Relaxed structures from a DFT study of As on Ga's site at the As core of the 30° Shockley partial in GaAs (F-43m)

They can include metastable forms and reference structures, such as a clean host or a free molecule. Learned potentials proposed many of the starting structures, and made any amorphous part.

The defect in the dipole's cell (As289Ga287, charge +1), relaxed in r2SCAN:
576
Lattice="21.4436 -19.6645 0.9696 20.3312 19.6645 -0.8532 0 0 16.0337" pbc="T T T"
As 12.492 9.391 -0.372
Ga 28.723 10.23 -0.275
As 17.195 6.131 -0.196
As 24.155 6.124 -0.154
Ga 19.517 6.94 -0.159
Ga 26.461 6.939 -0.202
As 19.488 9.394 -0.168
As 26.427 9.39 -0.202
Ga 14.825 10.207 -0.241
Ga 21.804 10.207 -0.157
As 14.852 12.67 -0.209
Ga 24.225 3.672 -0.102
As 21.802 12.662 -0.117
Ga 17.182 13.484 -0.133
Ga 24.111 13.48 -0.137
As 24.129 15.933 -0.051
As 17.246 15.942 -0.042
Ga 19.576 16.777 -0.012
Ga 12.939 -2.921 0.239
Ga 26.866 -2.861 0.229
As 31.643 -3.591 0.391
Ga 10.72 -6.29 0.493
Ga 31.624 -6.074 0.489
As 10.721 -3.882 0.527
As 8.386 -7.003 0.615
Ga 6.089 -2.888 0.756
Ga 33.997 -2.811 0.861
As 6.091 -0.421 0.953
Ga 3.865 0.444 1.011
As 41.216 -0.422 1.112
Ga 38.927 0.413 1.17
As 4.207 2.886 1.214
As 34.162 -0.369 1.288
Ga 6.573 3.683 1.274
As 6.634 6.139 1.367
Ga 34.489 3.751 1.51
As 34.528 6.193 1.544
Ga 8.988 6.902 1.53
Ga 11.327 10.243 1.605
As 11.403 2.797 1.672
As 32.192 2.996 1.679
As 13.682 6.118 1.706
Ga 29.911 6.999 1.679
As 29.893 9.438 1.704
Ga 13.727 3.662 1.782
As 27.625 6.135 1.794
Ga 16.012 6.938 1.794
As 15.997 9.395 1.777
As 22.958 9.385 1.844
Ga 18.322 10.209 1.834
Ga 25.267 10.196 1.811
As 25.253 12.645 1.849
As 18.432 2.856 1.893
As 25.388 2.855 1.906
Ga 20.747 3.667 1.909
Ga 27.685 3.679 1.851
As 20.679 6.12 1.854
Ga 22.992 6.933 1.85
As 18.334 12.666 1.875
Ga 20.653 13.485 1.898
As 9.469 -0.668 2.039
As 16.22 -0.416 2.034
As 23.227 -0.421 2.033
As 30.048 -0.411 1.951
Ga 11.658 0.381 2.047
Ga 18.54 0.405 2.021
Ga 25.528 0.402 2.001
As 20.698 15.942 1.989
Ga 23.011 16.776 1.978
As 18.725 -16.787 2.215
Ga 21.036 -15.955 2.18
Ga 21.106 -6.138 2.248
As 21.047 -3.685 2.174
Ga 16.396 -2.865 2.188
Ga 23.361 -2.872 2.179
As 21.106 -13.501 2.255
Ga 16.499 -12.665 2.316
Ga 23.427 -12.683 2.262
As 16.504 -10.214 2.336
As 23.452 -10.227 2.286
Ga 18.813 -9.403 2.288
Ga 25.777 -9.416 2.327
As 18.792 -6.95 2.265
As 25.771 -6.959 2.298
Ga 14.146 -6.143 2.338
As 14.096 -3.68 2.272
As 28.056 -3.684 2.276
Ga 30.375 -2.825 2.317
Ga 28.097 -6.141 2.369
Ga 32.171 0.655 2.382
As 30.453 -10.279 2.468
Ga 11.878 -9.439 2.477
As 11.86 -6.997 2.51
As 32.792 -6.943 2.528
Ga 9.545 -3.055 2.516
Ga 7.222 -6.211 2.638
As 7.229 -3.774 2.704
Ga 35.132 -6.155 2.753
As 35.187 -3.696 2.844
Ga 37.54 -2.892 2.939
Ga 7.412 0.411 2.882
As 2.796 -0.423 3.015
Ga 0.522 0.423 3.059
As 37.785 -0.437 3.157
Ga 35.503 0.367 3.256
As 7.766 2.832 3.281
As 35.614 2.858 3.467
Ga 10.146 3.581 3.6
As 10.158 6.065 3.582
Ga 33.381 6.992 3.569
As 12.492 9.399 3.639
Ga 31.088 3.849 3.694
As 31.053 6.263 3.687
Ga 12.487 6.924 3.685
Ga 28.737 10.221 3.731
As 14.925 2.848 3.822
As 28.846 2.86 3.842
As 17.189 6.124 3.814
Ga 26.467 6.946 3.803
As 19.487 9.392 3.84
As 26.432 9.397 3.804
Ga 14.823 10.215 3.769
As 14.843 12.679 3.802
As 21.921 2.853 3.921
Ga 17.251 3.671 3.877
Ga 24.225 3.669 3.903
As 24.161 6.123 3.852
Ga 19.512 6.937 3.85
Ga 21.805 10.208 3.852
As 21.81 12.665 3.891
Ga 17.174 13.486 3.881
Ga 24.123 13.483 3.87
As 19.751 -0.417 4.018
As 26.637 -0.426 4.046
Ga 15.056 0.402 4.043
Ga 22.053 0.401 4.016
Ga 28.921 0.378 3.975
As 17.227 15.943 3.98
As 24.166 15.943 3.95
Ga 19.552 16.775 4.005
As 12.741 -0.443 4.138
As 22.174 -16.78 4.182
Ga 17.574 -15.96 4.235
Ga 24.503 -15.948 4.192
As 17.573 -3.686 4.19
As 24.536 -3.694 4.207
Ga 19.876 -2.868 4.163
Ga 26.855 -2.871 4.244
As 17.639 -13.501 4.304
As 24.582 -13.494 4.272
Ga 19.95 -12.681 4.266
Ga 26.917 -12.686 4.331
As 19.967 -10.225 4.29
As 26.952 -10.225 4.346
Ga 15.348 -9.405 4.349
Ga 22.285 -9.411 4.286
As 15.324 -6.953 4.328
As 22.27 -6.956 4.261
Ga 17.63 -6.139 4.267
Ga 24.591 -6.147 4.286
Ga 12.936 -2.889 4.29
As 13.051 -10.237 4.449
Ga 29.289 -9.419 4.446
As 29.301 -6.943 4.398
As 31.66 -3.588 4.395
Ga 10.68 -6.169 4.521
Ga 31.63 -6.073 4.493
As 8.384 -6.999 4.623
As 10.653 -3.705 4.567
Ga 6.152 -2.912 4.753
Ga 34.037 -2.848 4.854
As 6.338 -0.446 4.909
Ga 32.254 0.65 4.866
Ga 4.038 0.421 4.986
As 41.136 -0.424 5.153
Ga 38.851 0.417 5.219
As 4.232 2.878 5.215
As 34.376 -0.434 5.283
Ga 6.581 3.686 5.274
As 6.64 6.144 5.37
Ga 34.509 3.757 5.49
Ga 8.983 6.929 5.546
As 32.228 2.975 5.645
As 34.535 6.198 5.556
Ga 11.327 10.253 5.615
As 11.381 2.783 5.689
As 13.677 6.111 5.718
Ga 29.906 7.006 5.718
As 29.892 9.442 5.726
Ga 13.721 3.648 5.791
Ga 27.677 3.684 5.828
As 27.621 6.139 5.802
Ga 16.009 6.934 5.802
As 15.997 9.393 5.783
Ga 18.323 10.207 5.841
Ga 25.271 10.198 5.82
As 30.244 -0.355 5.947
As 18.445 2.858 5.895
As 25.382 2.854 5.913
Ga 20.756 3.672 5.914
As 20.686 6.125 5.86
Ga 22.998 6.936 5.855
As 22.962 9.388 5.851
As 25.257 12.648 5.861
As 18.339 12.664 5.879
Ga 20.658 13.485 5.902
As 16.315 -0.423 6.01
As 23.202 -0.424 6.044
Ga 18.605 0.408 6.008
Ga 25.492 0.4 6.031
As 20.71 15.943 5.986
Ga 23.024 16.779 5.972
As 18.709 -16.784 6.229
Ga 21.025 -15.951 6.194
As 21.043 -3.687 6.182
Ga 16.417 -2.874 6.189
Ga 23.356 -2.874 6.188
Ga 11.619 0.376 6.213
As 21.1 -13.497 6.266
Ga 16.503 -12.66 6.322
Ga 23.421 -12.674 6.274
As 16.504 -10.21 6.348
As 23.452 -10.219 6.296
Ga 18.814 -9.403 6.299
Ga 25.78 -9.408 6.339
As 18.79 -6.95 6.275
As 25.779 -6.949 6.307
Ga 14.166 -6.164 6.343
Ga 21.103 -6.14 6.257
As 14.127 -3.713 6.269
As 28.079 -3.665 6.28
Ga 30.403 -2.789 6.315
Ga 28.109 -6.129 6.376
As 30.451 -10.261 6.481
Ga 11.882 -9.451 6.46
As 11.875 -7.014 6.466
As 32.789 -6.936 6.54
Ga 7.229 -6.215 6.652
As 7.222 -3.775 6.742
Ga 9.522 -3.013 6.666
Ga 35.127 -6.151 6.773
As 35.171 -3.691 6.88
Ga 37.519 -2.879 6.962
As 2.843 -0.418 6.959
Ga 0.561 0.424 7.02
Ga 7.339 0.433 6.995
As 37.696 -0.418 7.217
As 9.516 -0.61 7.26
Ga 35.402 0.444 7.346
As 7.752 2.855 7.296
As 35.596 2.903 7.489
Ga 10.146 3.606 7.607
As 10.156 6.082 7.59
Ga 33.374 7 7.582
As 12.495 9.407 7.646
Ga 31.089 3.732 7.681
As 31.072 6.184 7.688
Ga 12.489 6.934 7.692
Ga 28.727 10.23 7.742
As 14.959 2.856 7.822
As 28.817 2.885 7.841
As 17.202 6.136 7.819
Ga 26.464 6.941 7.814
As 19.492 9.398 7.849
As 26.431 9.393 7.814
Ga 14.829 10.215 7.775
As 14.853 12.676 7.808
Ga 29.003 0.439 7.91
As 21.927 2.854 7.93
Ga 17.273 3.685 7.878
Ga 24.23 3.674 7.912
As 24.159 6.127 7.862
Ga 19.523 6.945 7.857
Ga 21.808 10.21 7.86
As 21.807 12.665 7.9
Ga 17.184 13.487 7.884
Ga 24.117 13.48 7.879
As 19.765 -0.416 8.032
As 26.702 -0.411 8.023
Ga 15.228 0.417 8.014
Ga 22.057 0.402 8.034
As 17.247 15.944 7.975
As 24.137 15.935 7.96
Ga 19.575 16.778 8.007
As 12.984 -0.463 8.083
As 22.183 -16.78 8.182
Ga 24.512 -15.951 8.192
As 17.574 -3.688 8.204
As 24.544 -3.684 8.212
Ga 19.879 -2.868 8.174
Ga 26.865 -2.861 8.244
Ga 17.573 -15.954 8.252
As 17.638 -13.496 8.316
As 24.585 -13.496 8.274
Ga 19.949 -12.678 8.279
Ga 26.919 -12.691 8.337
As 19.97 -10.222 8.3
Ga 22.287 -9.406 8.297
As 22.274 -6.951 8.269
Ga 17.627 -6.141 8.279
Ga 24.596 -6.14 8.294
Ga 12.993 -2.921 8.286
As 26.951 -10.229 8.356
Ga 15.34 -9.408 8.364
As 15.319 -6.956 8.35
As 29.296 -6.941 8.412
As 31.642 -3.589 8.408
As 13.031 -10.215 8.468
Ga 29.286 -9.416 8.461
Ga 10.734 -6.297 8.509
Ga 31.623 -6.072 8.506
As 10.761 -3.887 8.533
As 8.396 -7.002 8.631
Ga 6.103 -2.901 8.765
Ga 33.995 -2.811 8.878
As 6.143 -0.429 8.928
Ga 3.902 0.444 9.015
As 41.21 -0.422 9.14
Ga 38.923 0.414 9.193
As 4.217 2.887 9.229
As 34.159 -0.368 9.306
Ga 6.58 3.687 9.29
As 6.636 6.143 9.388
Ga 34.488 3.75 9.529
As 34.528 6.192 9.566
Ga 8.984 6.921 9.563
Ga 11.329 10.25 9.626
As 11.445 2.819 9.662
As 32.191 2.995 9.698
As 13.699 6.138 9.719
Ga 29.913 7.006 9.698
As 29.895 9.447 9.725
As 9.605 -0.603 9.795
Ga 13.762 3.686 9.784
As 27.628 6.14 9.811
Ga 16.027 6.952 9.807
As 16.004 9.407 9.793
Ga 18.329 10.217 9.85
Ga 25.278 10.211 9.828
As 18.457 2.864 9.902
As 25.39 2.858 9.922
Ga 20.765 3.68 9.921
Ga 27.686 3.683 9.868
As 20.691 6.132 9.869
Ga 23.003 6.944 9.866
As 22.968 9.397 9.86
As 18.34 12.673 9.891
As 25.27 12.662 9.864
Ga 20.66 13.49 9.914
As 16.369 -0.419 10.03
As 23.229 -0.417 10.049
As 30.044 -0.411 9.969
Ga 11.808 0.41 10.011
Ga 18.643 0.415 10.03
Ga 25.529 0.404 10.017
As 20.708 15.947 10.003
Ga 23.024 16.778 9.992
As 18.724 -16.786 10.233
Ga 21.035 -15.954 10.199
As 21.051 -3.683 10.191
Ga 16.426 -2.871 10.208
Ga 23.364 -2.869 10.196
As 21.105 -13.499 10.274
Ga 16.499 -12.665 10.335
Ga 23.425 -12.681 10.282
As 23.45 -10.225 10.305
Ga 18.815 -9.403 10.307
Ga 25.776 -9.413 10.347
As 18.795 -6.95 10.283
As 25.769 -6.956 10.316
Ga 21.107 -6.137 10.265
As 14.127 -3.694 10.307
As 28.054 -3.682 10.294
Ga 30.373 -2.824 10.334
As 16.505 -10.215 10.356
Ga 14.16 -6.149 10.364
Ga 28.096 -6.139 10.388
Ga 32.167 0.655 10.401
As 30.452 -10.266 10.494
Ga 11.877 -9.418 10.503
As 11.861 -6.97 10.544
As 32.793 -6.938 10.547
Ga 9.57 -2.984 10.469
Ga 7.242 -6.188 10.651
As 7.261 -3.744 10.714
Ga 35.133 -6.153 10.77
Ga 7.505 0.41 10.81
As 35.187 -3.694 10.862
Ga 37.541 -2.891 10.957
As 2.833 -0.422 11.023
Ga 0.547 0.422 11.072
As 37.782 -0.437 11.177
Ga 35.5 0.366 11.275
As 7.793 2.827 11.287
As 35.614 2.856 11.486
Ga 10.171 3.569 11.585
As 10.173 6.058 11.603
Ga 33.38 6.999 11.588
Ga 31.087 3.851 11.711
As 31.053 6.266 11.705
Ga 12.498 6.927 11.699
As 12.496 9.401 11.657
Ga 28.747 10.249 11.748
As 14.977 2.877 11.821
As 17.208 6.144 11.827
Ga 26.474 6.96 11.82
As 26.442 9.414 11.822
Ga 14.827 10.218 11.785
As 14.845 12.681 11.819
As 21.928 2.859 11.939
As 28.845 2.862 11.86
Ga 17.291 3.697 11.886
Ga 24.23 3.677 11.921
As 24.168 6.133 11.869
Ga 19.527 6.952 11.866
As 19.497 9.404 11.857
Ga 21.814 10.218 11.868
As 21.819 12.674 11.907
Ga 17.176 13.488 11.897
Ga 24.133 13.494 11.886
As 12.974 -0.38 12.03
Ga 15.244 0.447 11.995
Ga 22.075 0.407 12.045
Ga 28.917 0.38 11.994
As 17.232 15.945 11.995
As 24.18 15.952 11.964
Ga 19.559 16.775 12.02
As 19.78 -0.412 12.056
As 26.632 -0.423 12.067
As 22.18 -16.78 12.197
Ga 24.511 -15.951 12.209
As 17.587 -3.687 12.215
As 24.535 -3.691 12.226
Ga 19.889 -2.864 12.185
Ga 17.574 -15.96 12.253
As 17.64 -13.501 12.323
As 24.584 -13.497 12.289
Ga 19.95 -12.68 12.285
As 19.968 -10.224 12.309
Ga 22.285 -9.409 12.305
As 22.27 -6.954 12.28
Ga 17.636 -6.14 12.288
Ga 24.591 -6.144 12.305
Ga 26.854 -2.868 12.263
Ga 12.954 -2.84 12.291
Ga 26.917 -12.686 12.351
As 26.952 -10.225 12.365
Ga 15.352 -9.405 12.371
As 15.331 -6.955 12.354
As 29.3 -6.94 12.419
As 31.659 -3.588 12.413
As 13.051 -10.229 12.469
Ga 29.288 -9.414 12.471
Ga 10.677 -6.069 12.538
Ga 31.629 -6.072 12.513
As 8.398 -6.962 12.642
As 10.633 -3.568 12.593
Ga 6.168 -2.895 12.764
Ga 34.036 -2.849 12.872
As 6.43 -0.439 12.892
Ga 32.251 0.65 12.884
Ga 4.102 0.415 12.985
As 41.147 -0.424 13.161
Ga 38.86 0.416 13.231
As 4.246 2.874 13.227
As 34.373 -0.435 13.302
Ga 6.595 3.673 13.292
As 6.648 6.134 13.383
Ga 34.509 3.756 13.506
As 34.536 6.197 13.57
Ga 8.991 6.915 13.568
Ga 11.328 10.248 13.634
As 11.447 2.753 13.696
As 32.228 2.975 13.661
As 13.681 6.104 13.73
Ga 29.907 7.014 13.734
As 29.892 9.452 13.742
Ga 13.783 3.642 13.807
Ga 27.677 3.687 13.846
As 27.622 6.144 13.819
Ga 16.014 6.935 13.816
As 15.998 9.394 13.799
Ga 25.274 10.207 13.838
As 18.451 2.864 13.915
As 25.382 2.857 13.932
Ga 20.761 3.677 13.933
As 20.689 6.129 13.878
Ga 23.001 6.94 13.873
As 22.965 9.393 13.868
Ga 18.325 10.208 13.858
As 18.341 12.666 13.896
As 25.261 12.658 13.88
Ga 20.661 13.488 13.918
As 16.328 -0.416 14.035
As 30.242 -0.355 13.965
As 11.484 0.243 13.973
Ga 18.617 0.414 14.041
As 20.715 15.945 14.002
Ga 23.032 16.783 13.987
As 23.2 -0.421 14.08
Ga 25.491 0.403 14.057
As 18.713 -16.785 14.244
Ga 21.028 -15.953 14.209
As 21.045 -3.684 14.207
Ga 16.419 -2.87 14.205
Ga 23.358 -2.872 14.21
As 21.102 -13.498 14.282
Ga 16.504 -12.661 14.34
Ga 23.422 -12.675 14.29
As 23.452 -10.219 14.312
Ga 18.815 -9.402 14.318
As 18.792 -6.949 14.297
As 25.779 -6.949 14.324
Ga 21.104 -6.138 14.278
As 14.121 -3.693 14.277
As 28.078 -3.664 14.298
Ga 30.403 -2.788 14.333
As 16.506 -10.211 14.368
Ga 25.78 -9.408 14.356
Ga 14.162 -6.15 14.358
Ga 28.108 -6.126 14.395
As 30.454 -10.272 14.498
Ga 11.876 -9.424 14.469
As 11.862 -6.978 14.473
As 32.79 -6.939 14.557
Ga 7.231 -6.191 14.671
Ga 9.484 -2.884 14.747
Ga 35.127 -6.152 14.79
As 7.218 -3.751 14.765
As 35.173 -3.692 14.897
Ga 37.521 -2.88 14.977
As 2.868 -0.415 14.957
Ga 0.578 0.422 15.023
Ga 7.334 0.385 15.064
As 37.7 -0.419 15.228
As 7.735 2.823 15.314
Ga 35.405 0.443 15.36
As 35.597 2.902 15.504
As 9.489 -0.546 15.603
Ga 10.135 3.522 15.63
As 10.162 6.026 15.593
Ga 33.373 7.001 15.591
Ga 31.089 3.733 15.697
As 31.072 6.185 15.702
Ga 12.483 6.914 15.707
Ga 29.004 0.44 15.929
As 14.951 2.855 15.854
As 28.818 2.885 15.858
Ga 17.27 3.68 15.899
As 12.83 -0.426 16.037
As 26.705 -0.411 16.043
Ga 15.135 0.412 15.988
As 21.92 2.853 15.952
As 19.735 -0.415 16.078
Ga 22.036 0.401 16.067
As 22.188 -16.782 16.196
Ga 24.517 -15.954 16.205
As 17.564 -3.681 16.227
As 24.546 -3.685 16.232
Ga 19.871 -2.867 16.195
Ga 17.575 -15.956 16.267
As 17.639 -13.498 16.333
As 24.587 -13.499 16.287
Ga 19.95 -12.68 16.295
Ga 26.923 -12.697 16.35
As 19.971 -10.223 16.317
Ga 22.288 -9.408 16.313
As 22.276 -6.952 16.287
Ga 17.622 -6.136 16.298
Ga 24.597 -6.14 16.311
As 26.953 -10.233 16.37
Ga 15.338 -9.404 16.379
As 15.314 -6.95 16.363
As 29.297 -6.944 16.427
As 13.029 -10.212 16.471
Ga 29.288 -9.42 16.475
